Relaxed structures from a DFT study of an adlayer of SiH3 on Co/Si-terminated CoSi(100)

They can include metastable forms and reference structures, such as a clean host or a free molecule. Learned potentials proposed many of the starting structures, and made any amorphous part.

A slab (Co48H12Si52), relaxed in rev-vdW-DF2 with the first 48 atoms held:
112
Lattice="12.4992 0 0 -3.1248 9.3744 0 0 0 25" pbc="T T F"
Co 0 2.219 6
Co 6.25 2.219 6
Co 3.125 5.344 6
Co 9.374 5.344 6
Co 0 8.469 6
Co 6.25 8.469 6
Si 0.983 0 6.055
Si 7.232 0 6.055
Si 4.107 3.125 6.055
Si 10.357 3.125 6.055
Si 0.983 6.25 6.055
Si 7.232 6.25 6.055
Si 4.687 0.58 6.874
Si 10.937 0.58 6.874
Co 2.468 1.562 6.929
Co 8.718 1.562 6.929
Si 1.562 3.704 6.874
Si 7.812 3.704 6.874
Co -0.657 4.687 6.929
Co 5.593 4.687 6.929
Si -1.562 6.829 6.874
Si 4.687 6.829 6.874
Co 2.468 7.812 6.929
Co 8.718 7.812 6.929
Co 4.687 2.468 8.21
Co 10.937 2.468 8.21
Co 1.562 5.593 8.21
Co 7.812 5.593 8.21
Co -1.562 8.718 8.21
Co 4.687 8.718 8.21
Si 0.58 1.562 8.264
Si 6.829 1.562 8.264
Si 3.704 4.687 8.264
Si 9.954 4.687 8.264
Si 0.58 7.812 8.264
Si 6.829 7.812 8.264
Co 5.344 0 9.139
Co 11.594 0 9.139
Si 3.125 0.983 9.084
Si 9.374 0.983 9.084
Co 2.219 3.125 9.139
Co 8.469 3.125 9.139
Si 0 4.107 9.084
Si 6.25 4.107 9.084
Co -0.906 6.25 9.139
Co 5.344 6.25 9.139
Si 3.125 7.232 9.084
Si 9.374 7.232 9.084
Co 0.012 2.212 10.422
Co 6.244 2.205 10.431
Co 3.12 5.343 10.435
Co 9.388 5.347 10.419
Co -0.007 8.462 10.44
Co 6.248 8.458 10.432
Si 4.107 3.119 10.497
Si 10.358 3.127 10.478
Si 0.98 6.251 10.501
Si 7.233 6.253 10.495
Si -2.142 9.368 10.502
Si 4.109 9.36 10.511
Si 10.95 0.55 11.308
Si 4.707 0.589 11.297
Co 2.488 1.543 11.324
Co 8.739 1.516 11.308
Si 1.578 3.71 11.293
Si 7.828 3.696 11.277
Co -0.645 4.681 11.315
Co 5.619 4.651 11.303
Si -1.543 6.825 11.309
Si 4.71 6.848 11.285
Co 2.492 7.798 11.325
Co 8.737 7.801 11.327
Co 10.966 2.461 12.587
Co 7.856 5.591 12.607
Si 0.59 1.562 12.746
Si 6.842 1.607 12.738
Co 4.737 2.516 12.716
Si 3.716 4.704 12.716
Co 1.588 5.614 12.724
Co -1.508 8.729 12.739
Co 4.787 8.77 12.742
Si 0.61 7.816 12.755
Si 9.996 4.636 12.859
Si 6.893 7.782 12.89
Si 3.217 0.866 13.414
Co 8.471 3.065 13.371
Si 0.052 3.954 13.385
Co 5.328 6.202 13.357
Si 3.212 7.113 13.421
Si 9.442 7.073 13.399
Si 9.499 0.941 13.47
Co 2.246 3.046 13.467
Si 6.365 4.06 13.474
Co -0.87 6.137 13.503
Co 2.265 9.306 13.461
Co 8.542 9.259 13.517
Si 4.004 3.07 14.923
Si 4.013 9.275 14.93
H 5.411 0.013 15.04
H 2.279 3.137 15.043
Si 0.863 6.06 14.966
Si -2.249 9.182 14.984
H 11.625 0.026 15.081
H -0.878 6.215 15.071
H 7.485 1.208 15.6
H 4.312 4.4 15.568
H 1.268 1.06 15.709
H 1.211 7.325 15.694
H 4.328 2.039 15.96
H 1.119 4.963 15.951
H -2.017 8.078 15.966
H 4.301 8.22 15.956

A slab (Co48H12Si52), relaxed in rev-vdW-DF2 with the first 48 atoms held:
112
Lattice="12.4992 0 0 -3.1248 9.3744 0 0 0 25" pbc="T T F"
Co 0 2.219 6
Co 6.25 2.219 6
Co 3.125 5.344 6
Co 9.374 5.344 6
Co 0 8.469 6
Co 6.25 8.469 6
Si 0.983 0 6.055
Si 7.232 0 6.055
Si 4.107 3.125 6.055
Si 10.357 3.125 6.055
Si 0.983 6.25 6.055
Si 7.232 6.25 6.055
Si 4.687 0.58 6.874
Si 10.937 0.58 6.874
Co 2.468 1.562 6.929
Co 8.718 1.562 6.929
Si 1.562 3.704 6.874
Si 7.812 3.704 6.874
Co -0.657 4.687 6.929
Co 5.593 4.687 6.929
Si -1.562 6.829 6.874
Si 4.687 6.829 6.874
Co 2.468 7.812 6.929
Co 8.718 7.812 6.929
Co 4.687 2.468 8.21
Co 10.937 2.468 8.21
Co 1.562 5.593 8.21
Co 7.812 5.593 8.21
Co -1.562 8.718 8.21
Co 4.687 8.718 8.21
Si 0.58 1.562 8.264
Si 6.829 1.562 8.264
Si 3.704 4.687 8.264
Si 9.954 4.687 8.264
Si 0.58 7.812 8.264
Si 6.829 7.812 8.264
Co 5.344 0 9.139
Co 11.594 0 9.139
Si 3.125 0.983 9.084
Si 9.374 0.983 9.084
Co 2.219 3.125 9.139
Co 8.469 3.125 9.139
Si 0 4.107 9.084
Si 6.25 4.107 9.084
Co -0.906 6.25 9.139
Co 5.344 6.25 9.139
Si 3.125 7.232 9.084
Si 9.374 7.232 9.084
Co -0.002 2.216 10.435
Co 6.247 2.208 10.436
Co 3.119 5.337 10.436
Co 9.384 5.331 10.419
Co 0.013 8.47 10.421
Co 6.254 8.469 10.44
Si 0.982 0.006 10.481
Si 4.109 3.115 10.498
Si 10.358 3.115 10.512
Si 0.979 6.247 10.497
Si 7.233 6.248 10.485
Si 4.107 9.372 10.508
Si 4.711 0.594 11.299
Si 10.962 0.574 11.296
Co 8.739 1.543 11.33
Co 2.487 1.557 11.315
Si 1.58 3.695 11.304
Si 7.835 3.697 11.3
Co 5.618 4.646 11.298
Co -0.641 4.663 11.335
Si -1.552 6.816 11.294
Si 4.709 6.839 11.28
Co 2.482 7.8 11.324
Co 8.734 7.779 11.288
Co 7.859 5.615 12.605
Co -1.537 8.722 12.588
Co 4.762 2.518 12.73
Co 11.017 2.478 12.734
Si 3.721 4.695 12.717
Co 1.591 5.597 12.711
Si 0.584 7.827 12.74
Co 4.733 8.733 12.719
Si 6.863 1.603 12.777
Si 9.966 4.732 12.778
Si 0.649 1.504 12.87
Si 6.891 7.76 12.874
Si 9.461 0.833 13.405
Si 3.196 0.851 13.395
Si 0.092 3.969 13.414
Co 5.326 6.193 13.364
Si 3.191 7.088 13.4
Co 8.467 9.308 13.397
Co 2.284 3.011 13.496
Co 8.534 3.053 13.48
Si 6.371 4.081 13.467
Co -0.863 6.178 13.488
Si 9.46 7.193 13.451
Co 2.243 9.314 13.468
Si 4.031 3.062 14.94
Si 3.984 9.137 14.945
Si 10.245 2.883 14.961
Si 0.849 6.081 14.962
H 5.41 0.015 15.051
H 2.268 3.092 15.062
H 8.531 3.153 15.058
H -0.871 6.317 15.062
H 4.308 4.393 15.595
H 7.543 0.989 15.692
H 10.705 4.1 15.708
H 1.267 7.327 15.682
H 10.442 1.752 15.929
H 1.078 4.976 15.946
H 4.189 8.008 15.914
H 4.375 2.031 15.967

A slab (Co48H12Si52), relaxed in rev-vdW-DF2 with the first 48 atoms held:
112
Lattice="12.4992 0 0 -3.1248 9.3744 0 0 0 25" pbc="T T F"
Co 0 2.219 6
Co 6.25 2.219 6
Co 3.125 5.344 6
Co 9.374 5.344 6
Co 0 8.469 6
Co 6.25 8.469 6
Si 0.983 0 6.055
Si 7.232 0 6.055
Si 4.107 3.125 6.055
Si 10.357 3.125 6.055
Si 0.983 6.25 6.055
Si 7.232 6.25 6.055
Si 4.687 0.58 6.874
Si 10.937 0.58 6.874
Co 2.468 1.562 6.929
Co 8.718 1.562 6.929
Si 1.562 3.704 6.874
Si 7.812 3.704 6.874
Co -0.657 4.687 6.929
Co 5.593 4.687 6.929
Si -1.562 6.829 6.874
Si 4.687 6.829 6.874
Co 2.468 7.812 6.929
Co 8.718 7.812 6.929
Co 4.687 2.468 8.21
Co 10.937 2.468 8.21
Co 1.562 5.593 8.21
Co 7.812 5.593 8.21
Co -1.562 8.718 8.21
Co 4.687 8.718 8.21
Si 0.58 1.562 8.264
Si 6.829 1.562 8.264
Si 3.704 4.687 8.264
Si 9.954 4.687 8.264
Si 0.58 7.812 8.264
Si 6.829 7.812 8.264
Co 5.344 0 9.139
Co 11.594 0 9.139
Si 3.125 0.983 9.084
Si 9.374 0.983 9.084
Co 2.219 3.125 9.139
Co 8.469 3.125 9.139
Si 0 4.107 9.084
Si 6.25 4.107 9.084
Co -0.906 6.25 9.139
Co 5.344 6.25 9.139
Si 3.125 7.232 9.084
Si 9.374 7.232 9.084
Co 0.008 2.216 10.42
Co 6.246 2.222 10.448
Co 3.125 5.333 10.437
Co 9.389 5.337 10.413
Co -0.004 8.466 10.439
Co 6.243 8.455 10.434
Si 0.981 0.001 10.491
Si 7.23 0 10.509
Si 4.111 3.128 10.523
Si 10.352 3.127 10.48
Si 0.981 6.24 10.491
Si 7.238 6.242 10.479
Si 4.703 0.613 11.284
Si 10.941 0.557 11.3
Co 8.727 1.51 11.324
Co 2.481 1.552 11.32
Si 1.58 3.709 11.296
Si 7.826 3.673 11.301
Co -0.644 4.678 11.316
Si -1.545 6.818 11.3
Si 4.705 6.849 11.287
Co 2.497 7.79 11.283
Co 8.749 7.799 11.302
Co 5.601 4.688 11.363
Co 10.961 2.464 12.583
Co 7.865 5.578 12.585
Si 0.579 1.567 12.74
Co 1.597 5.61 12.705
Si 0.575 7.826 12.712
Co -1.549 8.722 12.714
Co 4.763 2.522 12.768
Si 3.728 4.708 12.785
Si 6.914 7.765 12.774
Co 4.761 8.712 12.77
Si 6.884 1.547 12.902
Si 10.001 4.636 12.86
Si 3.187 0.854 13.394
Co 8.481 3.065 13.409
Si 0.05 3.964 13.4
Si 9.433 7.068 13.389
Si 3.122 7.161 13.382
Co 2.184 9.326 13.36
Si 9.478 0.954 13.484
Co 2.234 3.052 13.475
Si 6.38 4.075 13.515
Co -0.856 6.141 13.496
Co 5.351 6.226 13.489
Co 8.518 9.262 13.493
Si 0.893 6.183 14.934
Si 3.974 2.894 14.968
Si 5.111 7.921 14.987
Si -2.275 9.183 14.964
H 11.608 0.028 15.058
H 2.273 3.136 15.057
H -0.862 6.228 15.062
H 5.456 6.223 15.069
H 1.176 7.512 15.589
H 1.252 1.057 15.689
H 4.386 4.123 15.727
H 6.28 8.474 15.751
H 4.169 1.766 15.94
H 3.954 7.982 15.945
H -2.041 8.076 15.943
H 1.251 5.149 15.954

A slab (Co48H15Si53), relaxed in rev-vdW-DF2 with the first 48 atoms held:
116
Lattice="12.4992 0 0 -3.1248 9.3744 0 0 0 25" pbc="T T F"
Co 0 2.219 6
Co 6.25 2.219 6
Co 3.125 5.344 6
Co 9.374 5.344 6
Co 0 8.469 6
Co 6.25 8.469 6
Si 0.983 0 6.055
Si 7.232 0 6.055
Si 4.107 3.125 6.055
Si 10.357 3.125 6.055
Si 0.983 6.25 6.055
Si 7.232 6.25 6.055
Si 4.687 0.58 6.874
Si 10.937 0.58 6.874
Co 2.468 1.562 6.929
Co 8.718 1.562 6.929
Si 1.562 3.704 6.874
Si 7.812 3.704 6.874
Co -0.657 4.687 6.929
Co 5.593 4.687 6.929
Si -1.562 6.829 6.874
Si 4.687 6.829 6.874
Co 2.468 7.812 6.929
Co 8.718 7.812 6.929
Co 4.687 2.468 8.21
Co 10.937 2.468 8.21
Co 1.562 5.593 8.21
Co 7.812 5.593 8.21
Co -1.562 8.718 8.21
Co 4.687 8.718 8.21
Si 0.58 1.562 8.264
Si 6.829 1.562 8.264
Si 3.704 4.687 8.264
Si 9.954 4.687 8.264
Si 0.58 7.812 8.264
Si 6.829 7.812 8.264
Co 5.344 0 9.139
Co 11.594 0 9.139
Si 3.125 0.983 9.084
Si 9.374 0.983 9.084
Co 2.219 3.125 9.139
Co 8.469 3.125 9.139
Si 0 4.107 9.084
Si 6.25 4.107 9.084
Co -0.906 6.25 9.139
Co 5.344 6.25 9.139
Si 3.125 7.232 9.084
Si 9.374 7.232 9.084
Co -0.003 2.202 10.434
Co 6.244 2.206 10.438
Co 3.137 5.339 10.419
Co 9.37 5.338 10.432
Co -0.001 8.466 10.435
Co 6.243 8.463 10.436
Si 4.109 3.115 10.497
Si 10.36 3.111 10.495
Si 7.229 6.249 10.496
Si 0.983 6.255 10.478
Si -2.141 9.368 10.51
Si 4.107 9.37 10.5
Si 4.709 0.572 11.306
Si 10.962 0.591 11.298
Co 2.491 1.538 11.332
Co 8.742 1.542 11.32
Si 1.578 3.687 11.292
Si 7.831 3.706 11.289
Co -0.635 4.644 11.295
Co 5.61 4.667 11.322
Si -1.54 6.841 11.278
Si 4.707 6.838 11.293
Co 2.484 7.806 11.315
Co 8.737 7.799 11.322
Co 1.582 5.592 12.588
Si 6.859 1.56 12.749
Co 4.741 2.478 12.732
Co 11.01 2.517 12.724
Si 3.709 4.693 12.735
Si 9.965 4.7 12.706
Co 7.833 5.609 12.717
Si 6.851 7.822 12.742
Co -1.495 8.739 12.74
Co 4.733 8.745 12.742
Si 0.61 1.599 12.776
Si 0.634 7.752 12.865
Si 3.219 0.843 13.413
Si 9.469 0.869 13.416
Si 6.329 3.969 13.406
Co -0.929 6.19 13.361
Si 3.178 7.078 13.384
Si 9.444 7.09 13.404
Co 2.276 3.042 13.483
Co 8.517 3.037 13.461
Si 0.106 4.071 13.468
Co 5.358 6.172 13.466
Co 2.268 9.253 13.497
Co 8.505 9.306 13.463
Si 10.256 3.088 14.928
H 11.641 0 15.045
Si 3.974 2.953 14.971
H 8.512 3.117 15.033
Si 7.085 6.075 14.952
H 5.37 6.253 15.043
Si -2.272 9.139 14.956
Si 3.982 9.18 14.976
H 2.243 3.171 15.054
H 2.23 9.325 15.065
H 10.531 4.418 15.584
H 1.278 0.993 15.706
H 7.455 1.067 15.709
H 4.379 4.198 15.699
H 7.458 7.332 15.679
H 7.319 4.973 15.94
H -2.075 8.012 15.928
H 4.196 1.845 15.953
H 10.592 2.057 15.96
H 4.227 8.079 15.958

A slab (Co48H15Si53), relaxed in rev-vdW-DF2 with the first 48 atoms held:
116
Lattice="12.4992 0 0 -3.1248 9.3744 0 0 0 25" pbc="T T F"
Co 0 2.219 6
Co 6.25 2.219 6
Co 3.125 5.344 6
Co 9.374 5.344 6
Co 0 8.469 6
Co 6.25 8.469 6
Si 0.983 0 6.055
Si 7.232 0 6.055
Si 4.107 3.125 6.055
Si 10.357 3.125 6.055
Si 0.983 6.25 6.055
Si 7.232 6.25 6.055
Si 4.687 0.58 6.874
Si 10.937 0.58 6.874
Co 2.468 1.562 6.929
Co 8.718 1.562 6.929
Si 1.562 3.704 6.874
Si 7.812 3.704 6.874
Co -0.657 4.687 6.929
Co 5.593 4.687 6.929
Si -1.562 6.829 6.874
Si 4.687 6.829 6.874
Co 2.468 7.812 6.929
Co 8.718 7.812 6.929
Co 4.687 2.468 8.21
Co 10.937 2.468 8.21
Co 1.562 5.593 8.21
Co 7.812 5.593 8.21
Co -1.562 8.718 8.21
Co 4.687 8.718 8.21
Si 0.58 1.562 8.264
Si 6.829 1.562 8.264
Si 3.704 4.687 8.264
Si 9.954 4.687 8.264
Si 0.58 7.812 8.264
Si 6.829 7.812 8.264
Co 5.344 0 9.139
Co 11.594 0 9.139
Si 3.125 0.983 9.084
Si 9.374 0.983 9.084
Co 2.219 3.125 9.139
Co 8.469 3.125 9.139
Si 0 4.107 9.084
Si 6.25 4.107 9.084
Co -0.906 6.25 9.139
Co 5.344 6.25 9.139
Si 3.125 7.232 9.084
Si 9.374 7.232 9.084
Co -0.011 2.21 10.434
Co 6.243 2.217 10.446
Co 3.126 5.329 10.434
Co 9.388 5.328 10.415
Co -0.003 8.466 10.434
Co 6.244 8.465 10.441
Si 0.982 0.003 10.49
Si 7.229 0.005 10.507
Si 4.111 3.122 10.522
Si 10.353 3.117 10.499
Si 0.981 6.238 10.488
Si 7.237 6.244 10.464
Si 4.705 0.613 11.283
Si 10.954 0.579 11.297
Co 8.727 1.537 11.349
Co 2.486 1.551 11.318
Si 1.581 3.706 11.294
Si 7.824 3.669 11.307
Co -0.64 4.663 11.324
Si -1.543 6.829 11.284
Si 4.701 6.841 11.281
Co 2.498 7.789 11.284
Co 8.748 7.803 11.29
Co 5.594 4.685 11.354
Co 7.841 5.572 12.569
Si 0.597 1.563 12.743
Co 10.983 2.482 12.732
Si 9.962 4.686 12.745
Co 1.593 5.606 12.694
Si 0.567 7.831 12.697
Co -1.558 8.734 12.719
Co 4.786 2.526 12.786
Si 3.725 4.708 12.782
Si 6.905 7.732 12.751
Co 4.726 8.683 12.764
Si 6.886 1.536 12.909
Si 9.453 0.836 13.41
Si 3.188 0.855 13.398
Si 0.077 3.982 13.425
Si 3.103 7.143 13.39
Si 9.421 7.068 13.374
Co 2.175 9.323 13.36
Co 2.252 3.046 13.469
Co 8.528 3.02 13.525
Si 6.369 4.082 13.495
Co -0.876 6.171 13.463
Co 5.353 6.211 13.495
Co 8.492 9.251 13.474
Si 0.872 6.216 14.918
Si 3.97 2.895 14.976
Si 10.249 2.947 14.979
H 2.26 3.13 15.049
H -0.866 6.258 15.033
Si 5.088 7.91 14.982
Si -2.291 9.18 14.956
H 8.469 9.326 15.043
H 8.488 3.128 15.089
H 5.462 6.213 15.071
H 1.142 7.547 15.576
H 1.184 1.067 15.687
H 4.381 4.121 15.741
H 10.629 4.198 15.712
H 6.25 8.49 15.739
H 4.151 1.765 15.949
H 1.225 5.185 15.945
H 3.936 7.954 15.946
H -2.046 8.081 15.94
H 10.5 1.84 15.956

A slab (Co48H15Si53), relaxed in rev-vdW-DF2 with the first 48 atoms held:
116
Lattice="12.4992 0 0 -3.1248 9.3744 0 0 0 25" pbc="T T F"
Co 0 2.219 6
Co 6.25 2.219 6
Co 3.125 5.344 6
Co 9.374 5.344 6
Co 0 8.469 6
Co 6.25 8.469 6
Si 0.983 0 6.055
Si 7.232 0 6.055
Si 4.107 3.125 6.055
Si 10.357 3.125 6.055
Si 0.983 6.25 6.055
Si 7.232 6.25 6.055
Si 4.687 0.58 6.874
Si 10.937 0.58 6.874
Co 2.468 1.562 6.929
Co 8.718 1.562 6.929
Si 1.562 3.704 6.874
Si 7.812 3.704 6.874
Co -0.657 4.687 6.929
Co 5.593 4.687 6.929
Si -1.562 6.829 6.874
Si 4.687 6.829 6.874
Co 2.468 7.812 6.929
Co 8.718 7.812 6.929
Co 4.687 2.468 8.21
Co 10.937 2.468 8.21
Co 1.562 5.593 8.21
Co 7.812 5.593 8.21
Co -1.562 8.718 8.21
Co 4.687 8.718 8.21
Si 0.58 1.562 8.264
Si 6.829 1.562 8.264
Si 3.704 4.687 8.264
Si 9.954 4.687 8.264
Si 0.58 7.812 8.264
Si 6.829 7.812 8.264
Co 5.344 0 9.139
Co 11.594 0 9.139
Si 3.125 0.983 9.084
Si 9.374 0.983 9.084
Co 2.219 3.125 9.139
Co 8.469 3.125 9.139
Si 0 4.107 9.084
Si 6.25 4.107 9.084
Co -0.906 6.25 9.139
Co 5.344 6.25 9.139
Si 3.125 7.232 9.084
Si 9.374 7.232 9.084
Co 0.011 2.225 10.418
Co 6.247 2.211 10.434
Co 3.139 5.344 10.412
Co 9.38 5.344 10.435
Co -0.003 8.461 10.433
Co 6.242 8.454 10.432
Si 4.108 3.121 10.493
Si 10.361 3.136 10.487
Si 7.231 6.244 10.508
Si 0.977 6.251 10.489
Si -2.14 9.364 10.502
Si 4.107 9.36 10.499
Si 4.706 0.558 11.303
Si 10.949 0.571 11.291
Co 2.489 1.529 11.325
Co 8.738 1.522 11.294
Si 1.583 3.683 11.291
Si 7.836 3.715 11.28
Co 5.611 4.673 11.323
Si -1.537 6.832 11.311
Si 4.707 6.84 11.302
Co 2.484 7.8 11.316
Co 8.728 7.799 11.32
Co -0.645 4.67 11.37
Co 10.98 2.466 12.579
Co 1.574 5.561 12.577
Si 6.854 1.562 12.72
Co 4.736 2.462 12.69
Si 3.707 4.703 12.734
Co 7.862 5.615 12.726
Co -1.499 8.754 12.723
Co 4.752 8.762 12.734
Si 0.591 1.603 12.754
Si 10.009 4.635 12.848
Si 6.853 7.851 12.777
Si 0.632 7.737 12.875
Si 3.227 0.832 13.412
Co 8.452 3.07 13.367
Si 6.32 3.959 13.398
Si 3.175 7.079 13.399
Si 9.439 7.121 13.395
Si 9.488 0.962 13.463
Co 2.319 3.023 13.456
Co -0.943 6.216 13.482
Co 5.366 6.184 13.465
Co 2.275 9.248 13.495
Co 8.518 9.299 13.475
Si 0.133 3.963 13.575
Si 4 2.951 14.947
Si 4.019 9.292 14.944
H 11.596 0.063 15.042
H 2.266 3.184 15.014
Si 7.103 5.995 14.951
H -0.912 6.538 15.049
Si -2.293 9.22 14.962
H 5.411 6.263 15.051
H 2.261 9.337 15.062
Si -0.617 4.975 15.496
H 7.434 1.243 15.604
H 1.236 1.097 15.683
H 4.396 4.2 15.674
H 7.557 7.214 15.701
H 4.231 1.846 15.931
H 7.288 4.864 15.922
H -2.09 8.127 15.967
H 4.357 8.255 15.97
H 10.65 4.5 16.197
H 0.464 5.27 16.488

A slab (Co48H15Si53), relaxed in rev-vdW-DF2 with the first 48 atoms held:
116
Lattice="12.4992 0 0 -3.1248 9.3744 0 0 0 25" pbc="T T F"
Co 0 2.219 6
Co 6.25 2.219 6
Co 3.125 5.344 6
Co 9.374 5.344 6
Co 0 8.469 6
Co 6.25 8.469 6
Si 0.983 0 6.055
Si 7.232 0 6.055
Si 4.107 3.125 6.055
Si 10.357 3.125 6.055
Si 0.983 6.25 6.055
Si 7.232 6.25 6.055
Si 4.687 0.58 6.874
Si 10.937 0.58 6.874
Co 2.468 1.562 6.929
Co 8.718 1.562 6.929
Si 1.562 3.704 6.874
Si 7.812 3.704 6.874
Co -0.657 4.687 6.929
Co 5.593 4.687 6.929
Si -1.562 6.829 6.874
Si 4.687 6.829 6.874
Co 2.468 7.812 6.929
Co 8.718 7.812 6.929
Co 4.687 2.468 8.21
Co 10.937 2.468 8.21
Co 1.562 5.593 8.21
Co 7.812 5.593 8.21
Co -1.562 8.718 8.21
Co 4.687 8.718 8.21
Si 0.58 1.562 8.264
Si 6.829 1.562 8.264
Si 3.704 4.687 8.264
Si 9.954 4.687 8.264
Si 0.58 7.812 8.264
Si 6.829 7.812 8.264
Co 5.344 0 9.139
Co 11.594 0 9.139
Si 3.125 0.983 9.084
Si 9.374 0.983 9.084
Co 2.219 3.125 9.139
Co 8.469 3.125 9.139
Si 0 4.107 9.084
Si 6.25 4.107 9.084
Co -0.906 6.25 9.139
Co 5.344 6.25 9.139
Si 3.125 7.232 9.084
Si 9.374 7.232 9.084
Co 0.018 2.208 10.414
Co 6.249 2.204 10.429
Co 3.119 5.34 10.435
Co 9.392 5.346 10.411
Co -0.008 8.465 10.442
Co 6.243 8.47 10.435
Si 4.112 3.114 10.505
Si 10.359 3.132 10.463
Si 0.977 6.25 10.497
Si 7.235 6.251 10.483
Si -2.14 9.365 10.501
Si 4.107 9.373 10.519
Si 10.951 0.546 11.299
Si 4.715 0.598 11.305
Co 2.497 1.54 11.33
Si 1.578 3.707 11.288
Si 7.819 3.682 11.307
Co 5.612 4.65 11.316
Co -0.645 4.68 11.302
Si -1.549 6.822 11.31
Si 4.706 6.857 11.272
Co 2.479 7.808 11.315
Co 8.735 7.804 11.324
Co 8.72 1.544 11.351
Co 10.972 2.451 12.549
Co 7.838 5.561 12.568
Si 0.585 1.551 12.742
Si 3.705 4.701 12.722
Co 1.575 5.604 12.724
Co -1.52 8.718 12.743
Si 6.851 1.619 12.806
Co 4.742 2.523 12.751
Si 9.983 4.628 12.814
Si 0.599 7.811 12.757
Co 4.784 8.77 12.753
Si 6.895 7.771 12.878
Co 5.298 6.236 13.341
Si 3.215 0.857 13.419
Si 0.037 3.946 13.371
Si 9.412 7.05 13.401
Si 3.183 7.105 13.376
Si 9.518 0.916 13.483
Co 2.227 3.026 13.454
Co 8.561 3.009 13.506
Co -0.886 6.125 13.495
Co 2.259 9.304 13.477
Co 8.531 9.266 13.519
Si 6.275 4.125 13.572
Si 3.953 3.068 14.947
H 2.223 3.076 15.029
H 9.009 3.079 15.024
Si 0.841 6.037 14.965
Si 4.004 9.063 14.954
Si -2.253 9.153 14.983
H 5.437 0.015 15.062
H 11.626 0.032 15.083
H -0.891 6.198 15.07
Si 7.577 3.827 15.465
H 4.159 4.402 15.614
H 7.635 0.862 15.74
H 1.293 1.015 15.72
H 1.212 7.296 15.691
H 1.092 4.934 15.944
H 4.138 7.912 15.912
H 4.276 2.038 15.985
H -2.051 8.039 15.962
H 8.075 5.101 16.067
H 7.092 2.91 16.543

A slab (Co48H18Si54), relaxed in rev-vdW-DF2 with the first 48 atoms held:
120
Lattice="12.4992 0 0 -3.1248 9.3744 0 0 0 25" pbc="T T F"
Co 0 2.219 6
Co 6.25 2.219 6
Co 3.125 5.344 6
Co 9.374 5.344 6
Co 0 8.469 6
Co 6.25 8.469 6
Si 0.983 0 6.055
Si 7.232 0 6.055
Si 4.107 3.125 6.055
Si 10.357 3.125 6.055
Si 0.983 6.25 6.055
Si 7.232 6.25 6.055
Si 4.687 0.58 6.874
Si 10.937 0.58 6.874
Co 2.468 1.562 6.929
Co 8.718 1.562 6.929
Si 1.562 3.704 6.874
Si 7.812 3.704 6.874
Co -0.657 4.687 6.929
Co 5.593 4.687 6.929
Si -1.562 6.829 6.874
Si 4.687 6.829 6.874
Co 2.468 7.812 6.929
Co 8.718 7.812 6.929
Co 4.687 2.468 8.21
Co 10.937 2.468 8.21
Co 1.562 5.593 8.21
Co 7.812 5.593 8.21
Co -1.562 8.718 8.21
Co 4.687 8.718 8.21
Si 0.58 1.562 8.264
Si 6.829 1.562 8.264
Si 3.704 4.687 8.264
Si 9.954 4.687 8.264
Si 0.58 7.812 8.264
Si 6.829 7.812 8.264
Co 5.344 0 9.139
Co 11.594 0 9.139
Si 3.125 0.983 9.084
Si 9.374 0.983 9.084
Co 2.219 3.125 9.139
Co 8.469 3.125 9.139
Si 0 4.107 9.084
Si 6.25 4.107 9.084
Co -0.906 6.25 9.139
Co 5.344 6.25 9.139
Si 3.125 7.232 9.084
Si 9.374 7.232 9.084
Co -0.005 2.208 10.434
Co 6.245 2.208 10.434
Co 3.12 5.333 10.434
Co 9.37 5.333 10.434
Co -0.005 8.458 10.434
Co 6.245 8.458 10.434
Si 4.108 3.118 10.495
Si 10.358 3.118 10.496
Si 0.983 6.243 10.496
Si 7.233 6.243 10.495
Si -2.142 9.367 10.496
Si 4.108 9.367 10.496
Si 4.709 0.585 11.29
Si 10.958 0.585 11.29
Co 2.49 1.542 11.319
Co 8.739 1.542 11.319
Si 1.584 3.709 11.29
Si 7.834 3.709 11.29
Co -0.635 4.667 11.319
Co 5.615 4.667 11.319
Si -1.541 6.834 11.29
Si 4.709 6.834 11.29
Co 2.49 7.792 11.319
Co 8.739 7.792 11.319
Si 0.597 1.564 12.735
Si 6.846 1.564 12.734
Co 4.727 2.492 12.733
Co 10.977 2.491 12.733
Si 3.722 4.689 12.734
Si 9.971 4.689 12.734
Co 1.603 5.616 12.733
Co 7.852 5.616 12.733
Si 0.597 7.814 12.734
Si 6.847 7.814 12.735
Co -1.522 8.741 12.733
Co 4.727 8.741 12.733
Si 3.202 0.847 13.407
Si 9.452 0.846 13.407
Si 0.077 3.971 13.407
Si 6.327 3.971 13.407
Si 3.202 7.096 13.407
Si 9.452 7.096 13.407
Co 2.247 3.037 13.46
Co 8.497 3.037 13.46
Co -0.878 6.161 13.46
Co 5.372 6.161 13.46
Co 2.247 9.286 13.46
Co 8.497 9.286 13.46
Si 3.955 2.955 14.96
Si 10.204 2.955 14.959
H 2.228 3.116 15.034
H 8.478 3.115 15.034
Si 0.83 6.08 14.959
Si 7.08 6.08 14.96
H -0.896 6.24 15.034
H 5.353 6.241 15.034
Si -2.295 9.204 14.96
Si 3.954 9.204 14.959
H 2.228 9.365 15.034
H 8.478 9.366 15.034
H 1.188 1.087 15.693
H 7.437 1.088 15.692
H 4.312 4.212 15.694
H 10.562 4.213 15.692
H 1.188 7.338 15.691
H 7.437 7.337 15.693
H 4.186 1.85 15.945
H 10.436 1.851 15.945
H 1.061 4.976 15.945
H 7.311 4.975 15.945
H -2.063 8.1 15.945
H 4.186 8.1 15.945
